Relaxed crystal structures

LaGd3O4Br4 (Amm2), relaxed in r2SCAN+D3:
{"group": "Amm2", "cell": {"a": 3.941, "b": 7.891, "c": 15.892}, "sites": [["La", "2a", 0, 0, 0], ["Gd", "2a", 0, 0, 0.4884], ["Gd", "4e", 0.5, 0.2488, 0.8466], ["O", "2b", 0.5, 0, 0.4165], ["O", "2b", 0.5, 0, 0.9193], ["O", "4d", 0, 0.2467, 0.4178], ["Br", "2a", 0, 0, 0.2442], ["Br", "2a", 0, 0, 0.7495], ["Br", "4e", 0.5, 0.2357, 0.5926]]}

LaOBr (P4/nmm), relaxed in r2SCAN+D3:
{"group": "P4/nmm", "origin": 2, "cell": {"a": 4.144, "c": 7.436}, "sites": [["La", "2c", 0.25, 0.25, 0.1608], ["O", "2a", 0.75, 0.25, 0], ["Br", "2c", 0.25, 0.25, 0.6378]]}

BaLaO2Br (Cmcm), relaxed in r2SCAN+D3:
{"group": "Cmcm", "cell": {"a": 6.041, "b": 13.404, "c": 5.954}, "sites": [["La", "4c", 0, 0.0782, 0.25], ["Ba", "4c", 0, 0.4007, 0.25], ["Br", "4c", 0, 0.7488, 0.25], ["O", "8e", 0.2314, 0, 0]]}

SrLaO2Br (Cmcm), relaxed in r2SCAN+D3:
{"group": "Cmcm", "cell": {"a": 5.871, "b": 13.02, "c": 5.847}, "sites": [["La", "4c", 0, 0.0829, 0.25], ["Sr", "4c", 0, 0.4114, 0.25], ["Br", "4c", 0, 0.7484, 0.25], ["O", "8e", 0.2381, 0, 0]]}

SrLaO2Cl (Cmcm), relaxed in r2SCAN+D3:
{"group": "Cmcm", "cell": {"a": 5.804, "b": 12.71, "c": 5.781}, "sites": [["La", "4c", 0, 0.0864, 0.25], ["Sr", "4c", 0, 0.4074, 0.25], ["Cl", "4c", 0, 0.7484, 0.25], ["O", "8e", 0.2389, 0, 0]]}

SrLaO2Br (Cmmm), relaxed in r2SCAN+D3:
{"group": "Cmmm", "cell": {"a": 5.847, "b": 13.021, "c": 5.869}, "sites": [["La", "4i", 0, 0.1672, 0], ["Sr", "4j", 0, 0.3388, 0.5], ["O", "8m", 0.25, 0.25, 0.2383], ["Br", "2b", 0.5, 0, 0], ["Br", "2d", 0, 0, 0.5]]}

BaLaO2Br (Cmmm), relaxed in r2SCAN+D3:
{"group": "Cmmm", "cell": {"a": 5.949, "b": 13.403, "c": 6.044}, "sites": [["La", "4i", 0, 0.1715, 0], ["Ba", "4j", 0, 0.3487, 0.5], ["O", "8m", 0.25, 0.25, 0.2314], ["Br", "2b", 0.5, 0, 0], ["Br", "2d", 0, 0, 0.5]]}

BaLaO2Br (I41/amd), relaxed in r2SCAN+D3:
{"group": "I4_1/amd", "origin": 2, "cell": {"a": 5.995, "c": 26.822}, "sites": [["La", "8e", 0, 0.25, 0.0389], ["Ba", "8e", 0, 0.25, 0.5499], ["O", "16f", 0.2323, 0, 0], ["Br", "4a", 0, 0.75, 0.125], ["Br", "4b", 0, 0.25, 0.375]]}

La2O2Br (I4/mmm), relaxed in r2SCAN+D3:
{"group": "I4/mmm", "cell": {"a": 4.199, "c": 12.27}, "sites": [["La", "4e", 0, 0, 0.3431], ["O", "4d", 0, 0.5, 0.25], ["Br", "2a", 0, 0, 0]]}
